Relaxed structures from a DFT study of the step Si2H6(g) → SiH3* + SiH3* (at the two atoms of one dimer (bare Ge and bare Ge)) on otherwise H-covered Si(001)-2×1

They can include metastable forms, forms that only their symmetry keeps from distorting, and reference structures, such as a clean host or a free molecule. Many lattices were held, and may come from another functional. Learned potentials proposed many of the starting structures, and made any amorphous part.

A slab (2 Ge, 52 H and 112 Si atoms), relaxed in r2SCAN+rVV10 with the first 64 atoms held:
166
Lattice="15.3748 0 0 0 15.3748 0 0 0 22" pbc="T T F"
H 1.922 0.789 4.75
H 5.766 0.789 4.75
H 9.609 0.789 4.75
H 13.453 0.789 4.75
H 1.922 3.055 4.75
H 5.766 3.055 4.75
H 9.609 3.055 4.75
H 13.453 3.055 4.75
H 1.922 4.633 4.75
H 5.766 4.633 4.75
H 9.609 4.633 4.75
H 13.453 4.633 4.75
H 1.922 6.899 4.75
H 5.766 6.899 4.75
H 9.609 6.899 4.75
H 13.453 6.899 4.75
H 1.922 8.476 4.75
H 5.766 8.476 4.75
H 9.609 8.476 4.75
H 13.453 8.476 4.75
H 1.922 10.742 4.75
H 5.766 10.742 4.75
H 9.609 10.742 4.75
H 13.453 10.742 4.75
H 1.922 12.32 4.75
H 5.766 12.32 4.75
H 9.609 12.32 4.75
H 13.453 12.32 4.75
H 1.922 14.586 4.75
H 5.766 14.586 4.75
H 9.609 14.586 4.75
H 13.453 14.586 4.75
Si 1.922 1.922 5.718
Si 5.766 1.922 5.718
Si 9.609 1.922 5.718
Si 13.453 1.922 5.718
Si 1.922 5.766 5.718
Si 5.766 5.766 5.718
Si 9.609 5.766 5.718
Si 13.453 5.766 5.718
Si 1.922 9.609 5.718
Si 5.766 9.609 5.718
Si 9.609 9.609 5.718
Si 13.453 9.609 5.718
Si 1.922 13.453 5.718
Si 5.766 13.453 5.718
Si 9.609 13.453 5.718
Si 13.453 13.453 5.718
Si 0 1.922 7.077
Si 3.844 1.922 7.077
Si 7.687 1.922 7.077
Si 11.531 1.922 7.077
Si 0 5.766 7.077
Si 3.844 5.766 7.077
Si 7.687 5.766 7.077
Si 11.531 5.766 7.077
Si 0 9.609 7.077
Si 3.844 9.609 7.077
Si 7.687 9.609 7.077
Si 11.531 9.609 7.077
Si 0 13.453 7.077
Si 3.844 13.453 7.077
Si 7.687 13.453 7.077
Si 11.531 13.453 7.077
Si 3.876 0 8.433
Si 7.654 0 8.433
Si 11.564 0 8.433
Si 15.342 0 8.433
Si 3.875 3.843 8.432
Si 7.654 3.843 8.433
Si 11.563 3.843 8.433
Si 15.342 3.843 8.432
Si 3.877 7.687 8.435
Si 7.656 7.688 8.435
Si 11.562 7.687 8.435
Si 15.341 7.687 8.435
Si 3.876 11.532 8.432
Si 7.655 11.531 8.433
Si 11.565 11.532 8.433
Si 15.343 11.532 8.432
Si 1.922 0 9.707
Si 9.609 0 9.704
Si 1.921 3.844 9.707
Si 9.608 3.843 9.706
Si 1.922 7.687 9.708
Si 9.609 7.687 9.713
Si 1.923 11.531 9.707
Si 9.611 11.532 9.706
Si 5.765 0 9.874
Si 13.454 0 9.874
Si 5.764 3.842 9.872
Si 13.454 3.842 9.872
Si 5.767 7.687 9.877
Si 13.451 7.688 9.877
Si 5.765 11.533 9.872
Si 13.455 11.533 9.872
Si 1.922 1.922 11.021
Si 9.609 1.921 11.019
Si 1.921 5.765 11.022
Si 9.606 5.762 11.024
Si 1.923 9.61 11.022
Si 9.612 9.613 11.024
Si 1.922 13.453 11.021
Si 9.609 13.454 11.019
Si 5.765 1.921 11.275
Si 13.454 1.921 11.275
Si 5.763 5.761 11.274
Si 13.454 5.761 11.274
Si 5.765 9.613 11.274
Si 13.455 9.614 11.274
Si 5.765 13.454 11.275
Si 13.454 13.454 11.275
Si 0.11 1.922 12.514
Si 3.734 1.922 12.514
Si 7.797 1.917 12.511
Si 11.421 1.916 12.512
Si 7.792 5.742 12.511
Si 11.422 5.742 12.506
Si 0.108 5.764 12.515
Si 3.734 5.764 12.514
Si 0.11 9.611 12.514
Si 3.736 9.61 12.515
Si 7.797 9.633 12.505
Si 11.426 9.633 12.511
Si 0.11 13.453 12.514
Si 3.734 13.453 12.514
Si 7.797 13.458 12.512
Si 11.421 13.458 12.511
Si 0.718 0 13.732
Si 3.126 0 13.731
Si 8.406 0 13.731
Si 10.813 0 13.731
Si 0.718 3.843 13.733
Si 3.125 3.843 13.733
Si 8.405 3.83 13.735
Si 10.813 3.831 13.733
Si 0.72 7.688 13.728
Si 3.124 7.687 13.728
Si 0.719 11.532 13.732
Si 3.126 11.532 13.733
Si 8.405 11.543 13.733
Si 10.814 11.545 13.735
Ge 8.357 7.689 13.79
Ge 10.862 7.686 13.79
H 0.184 -0.001 15.125
H 3.66 0 15.125
H 7.87 0 15.124
H 11.349 0 15.124
H 0.183 3.843 15.127
H 3.661 3.844 15.126
H 7.868 3.825 15.128
H 11.353 3.834 15.126
H 0.2 7.69 15.127
H 3.644 7.685 15.126
H 0.183 11.531 15.126
H 3.661 11.532 15.127
H 7.866 11.54 15.125
H 11.351 11.55 15.128
H 13.139 7.341 16.018
Si 11.684 7.639 16.015
Si 7.531 7.742 16.013
H 6.08 8.056 16.012
H 7.748 6.432 16.675
H 11.453 8.947 16.676
H 10.972 6.581 16.777
H 8.252 8.793 16.777

A slab (2 Ge, 52 H and 112 Si atoms), relaxed in rev-vdW-DF2 with the first 64 atoms held:
166
Lattice="15.3748 0 0 0 15.3748 0 0 0 22" pbc="T T F"
H 1.922 0.789 4.75
H 5.766 0.789 4.75
H 9.609 0.789 4.75
H 13.453 0.789 4.75
H 1.922 3.055 4.75
H 5.766 3.055 4.75
H 9.609 3.055 4.75
H 13.453 3.055 4.75
H 1.922 4.633 4.75
H 5.766 4.633 4.75
H 9.609 4.633 4.75
H 13.453 4.633 4.75
H 1.922 6.899 4.75
H 5.766 6.899 4.75
H 9.609 6.899 4.75
H 13.453 6.899 4.75
H 1.922 8.476 4.75
H 5.766 8.476 4.75
H 9.609 8.476 4.75
H 13.453 8.476 4.75
H 1.922 10.742 4.75
H 5.766 10.742 4.75
H 9.609 10.742 4.75
H 13.453 10.742 4.75
H 1.922 12.32 4.75
H 5.766 12.32 4.75
H 9.609 12.32 4.75
H 13.453 12.32 4.75
H 1.922 14.586 4.75
H 5.766 14.586 4.75
H 9.609 14.586 4.75
H 13.453 14.586 4.75
Si 1.922 1.922 5.718
Si 5.766 1.922 5.718
Si 9.609 1.922 5.718
Si 13.453 1.922 5.718
Si 1.922 5.766 5.718
Si 5.766 5.766 5.718
Si 9.609 5.766 5.718
Si 13.453 5.766 5.718
Si 1.922 9.609 5.718
Si 5.766 9.609 5.718
Si 9.609 9.609 5.718
Si 13.453 9.609 5.718
Si 1.922 13.453 5.718
Si 5.766 13.453 5.718
Si 9.609 13.453 5.718
Si 13.453 13.453 5.718
Si 0 1.922 7.077
Si 3.844 1.922 7.077
Si 7.687 1.922 7.077
Si 11.531 1.922 7.077
Si 0 5.766 7.077
Si 3.844 5.766 7.077
Si 7.687 5.766 7.077
Si 11.531 5.766 7.077
Si 0 9.609 7.077
Si 3.844 9.609 7.077
Si 7.687 9.609 7.077
Si 11.531 9.609 7.077
Si 0 13.453 7.077
Si 3.844 13.453 7.077
Si 7.687 13.453 7.077
Si 11.531 13.453 7.077
Si 3.876 0 8.443
Si 7.654 0 8.443
Si 11.564 0 8.443
Si 15.342 0 8.443
Si 3.875 3.843 8.442
Si 7.654 3.843 8.443
Si 11.563 3.843 8.443
Si 15.343 3.843 8.442
Si 3.878 7.687 8.445
Si 7.656 7.688 8.446
Si 11.562 7.687 8.446
Si 15.341 7.687 8.445
Si 3.876 11.532 8.442
Si 7.655 11.532 8.443
Si 11.565 11.532 8.443
Si 15.343 11.532 8.442
Si 1.922 0 9.727
Si 9.609 0 9.725
Si 1.922 3.844 9.726
Si 9.608 3.843 9.726
Si 1.922 7.687 9.727
Si 9.609 7.687 9.733
Si 1.922 11.531 9.726
Si 9.61 11.532 9.725
Si 5.765 0 9.891
Si 13.454 0 9.891
Si 5.764 3.841 9.889
Si 13.454 3.841 9.889
Si 5.767 7.687 9.894
Si 13.451 7.687 9.894
Si 5.764 11.533 9.888
Si 13.455 11.534 9.889
Si 9.609 1.921 11.049
Si 9.609 13.454 11.049
Si 1.922 1.922 11.051
Si 1.921 5.765 11.051
Si 9.606 5.761 11.054
Si 1.923 9.61 11.051
Si 9.612 9.613 11.054
Si 1.922 13.453 11.051
Si 5.765 1.921 11.3
Si 13.453 1.921 11.3
Si 5.763 5.76 11.298
Si 13.454 5.761 11.298
Si 5.764 9.614 11.298
Si 13.456 9.614 11.298
Si 5.765 13.453 11.3
Si 13.454 13.453 11.3
Si 7.794 1.917 12.55
Si 7.789 5.741 12.548
Si 11.426 5.739 12.542
Si 7.793 9.636 12.542
Si 11.43 9.634 12.548
Si 11.424 13.458 12.55
Si 0.107 1.922 12.552
Si 3.737 1.922 12.552
Si 11.424 1.916 12.55
Si 0.105 5.764 12.553
Si 3.736 5.764 12.551
Si 0.107 9.611 12.552
Si 3.739 9.61 12.553
Si 0.107 13.453 12.552
Si 3.737 13.453 12.552
Si 7.794 13.459 12.55
Si 0.714 0 13.783
Si 3.13 0 13.783
Si 8.401 0 13.783
Si 10.817 0 13.783
Si 0.713 3.843 13.784
Si 3.13 3.843 13.784
Si 8.4 3.83 13.787
Si 10.818 3.83 13.785
Si 0.715 7.688 13.779
Si 3.128 7.687 13.779
Ge 8.348 7.69 13.841
Ge 10.87 7.685 13.841
Si 0.714 11.531 13.784
Si 3.131 11.531 13.784
Si 8.401 11.545 13.785
Si 10.818 11.545 13.787
H 0.168 -0.001 15.186
H 3.676 0 15.186
H 7.853 0 15.185
H 11.366 0 15.185
H 0.166 3.843 15.187
H 3.677 3.845 15.187
H 7.852 3.827 15.19
H 11.368 3.835 15.187
H 0.184 7.689 15.186
H 3.66 7.685 15.186
H 0.167 11.53 15.187
H 3.678 11.531 15.187
H 7.851 11.54 15.187
H 11.366 11.548 15.189
H 13.179 7.348 16.067
Si 11.711 7.637 16.075
Si 7.505 7.743 16.075
H 6.04 8.046 16.064
H 7.732 6.424 16.743
H 11.47 8.953 16.743
H 11.004 6.563 16.842
H 8.22 8.81 16.843

A slab (2 Ge, 52 H and 112 Si atoms), relaxed in PBEsol with the first 64 atoms held:
166
Lattice="15.3748 0 0 0 15.3748 0 0 0 22" pbc="T T F"
H 1.922 0.789 4.75
H 5.766 0.789 4.75
H 9.609 0.789 4.75
H 13.453 0.789 4.75
H 1.922 3.055 4.75
H 5.766 3.055 4.75
H 9.609 3.055 4.75
H 13.453 3.055 4.75
H 1.922 4.633 4.75
H 5.766 4.633 4.75
H 9.609 4.633 4.75
H 13.453 4.633 4.75
H 1.922 6.899 4.75
H 5.766 6.899 4.75
H 9.609 6.899 4.75
H 13.453 6.899 4.75
H 1.922 8.476 4.75
H 5.766 8.476 4.75
H 9.609 8.476 4.75
H 13.453 8.476 4.75
H 1.922 10.742 4.75
H 5.766 10.742 4.75
H 9.609 10.742 4.75
H 13.453 10.742 4.75
H 1.922 12.32 4.75
H 5.766 12.32 4.75
H 9.609 12.32 4.75
H 13.453 12.32 4.75
H 1.922 14.586 4.75
H 5.766 14.586 4.75
H 9.609 14.586 4.75
H 13.453 14.586 4.75
Si 1.922 1.922 5.718
Si 5.766 1.922 5.718
Si 9.609 1.922 5.718
Si 13.453 1.922 5.718
Si 1.922 5.766 5.718
Si 5.766 5.766 5.718
Si 9.609 5.766 5.718
Si 13.453 5.766 5.718
Si 1.922 9.609 5.718
Si 5.766 9.609 5.718
Si 9.609 9.609 5.718
Si 13.453 9.609 5.718
Si 1.922 13.453 5.718
Si 5.766 13.453 5.718
Si 9.609 13.453 5.718
Si 13.453 13.453 5.718
Si 0 1.922 7.077
Si 3.844 1.922 7.077
Si 7.687 1.922 7.077
Si 11.531 1.922 7.077
Si 0 5.766 7.077
Si 3.844 5.766 7.077
Si 7.687 5.766 7.077
Si 11.531 5.766 7.077
Si 0 9.609 7.077
Si 3.844 9.609 7.077
Si 7.687 9.609 7.077
Si 11.531 9.609 7.077
Si 0 13.453 7.077
Si 3.844 13.453 7.077
Si 7.687 13.453 7.077
Si 11.531 13.453 7.077
Si 3.878 0 8.433
Si 7.652 0 8.432
Si 11.566 0 8.432
Si 15.34 0 8.433
Si 3.878 3.843 8.432
Si 7.652 3.843 8.433
Si 11.565 3.843 8.433
Si 15.34 3.843 8.432
Si 3.879 7.687 8.434
Si 7.654 7.688 8.435
Si 11.564 7.687 8.435
Si 15.339 7.687 8.434
Si 3.878 11.532 8.432
Si 7.653 11.531 8.433
Si 11.566 11.531 8.433
Si 15.341 11.532 8.432
Si 1.922 0 9.705
Si 9.609 0 9.703
Si 1.921 3.844 9.705
Si 9.608 3.843 9.705
Si 1.922 7.687 9.705
Si 9.609 7.687 9.71
Si 1.922 11.531 9.705
Si 9.61 11.532 9.705
Si 5.765 0 9.874
Si 13.454 0 9.874
Si 5.764 3.842 9.873
Si 13.454 3.842 9.873
Si 5.767 7.687 9.877
Si 13.451 7.687 9.877
Si 5.765 11.533 9.873
Si 13.454 11.533 9.873
Si 1.922 1.922 11.021
Si 9.609 1.92 11.019
Si 1.921 5.766 11.021
Si 9.607 5.763 11.024
Si 1.923 9.609 11.021
Si 9.611 9.611 11.024
Si 1.922 13.453 11.021
Si 9.609 13.454 11.019
Si 5.765 1.921 11.273
Si 13.454 1.921 11.273
Si 5.764 5.762 11.273
Si 13.454 5.762 11.273
Si 5.765 9.613 11.273
Si 13.455 9.613 11.273
Si 5.765 13.454 11.273
Si 13.454 13.454 11.273
Si 0.109 1.922 12.511
Si 3.735 1.922 12.511
Si 7.796 1.916 12.508
Si 11.423 1.915 12.509
Si 7.792 5.744 12.509
Si 11.423 5.743 12.505
Si 0.108 5.764 12.511
Si 3.735 5.765 12.51
Si 0.109 9.61 12.51
Si 3.736 9.61 12.511
Si 7.795 9.632 12.505
Si 11.426 9.631 12.508
Si 0.109 13.453 12.511
Si 3.735 13.453 12.511
Si 7.796 13.459 12.509
Si 11.423 13.459 12.508
Si 0.722 0 13.725
Si 3.122 0 13.725
Si 8.41 0 13.725
Si 10.809 -0.001 13.725
Si 0.722 3.843 13.725
Si 3.121 3.843 13.725
Si 8.409 3.83 13.727
Si 10.809 3.83 13.725
Si 0.722 7.687 13.722
Si 3.121 7.687 13.722
Si 0.722 11.532 13.725
Si 3.122 11.532 13.725
Si 8.409 11.544 13.725
Si 10.809 11.545 13.727
Ge 8.359 7.689 13.79
Ge 10.86 7.686 13.79
H 0.188 -0.001 15.134
H 3.656 0.001 15.134
H 7.874 0 15.133
H 11.345 0 15.133
H 0.188 3.843 15.134
H 3.655 3.844 15.133
H 7.874 3.828 15.135
H 11.345 3.834 15.134
H 0.192 7.687 15.132
H 3.652 7.688 15.133
H 0.188 11.531 15.133
H 3.656 11.532 15.134
H 7.873 11.541 15.134
H 11.344 11.546 15.135
H 13.156 7.377 16.02
Si 11.681 7.649 16.018
Si 7.535 7.73 16.017
H 6.063 8.016 16.016
H 7.778 6.411 16.685
H 11.426 8.966 16.686
H 10.983 6.569 16.788
H 8.242 8.804 16.789
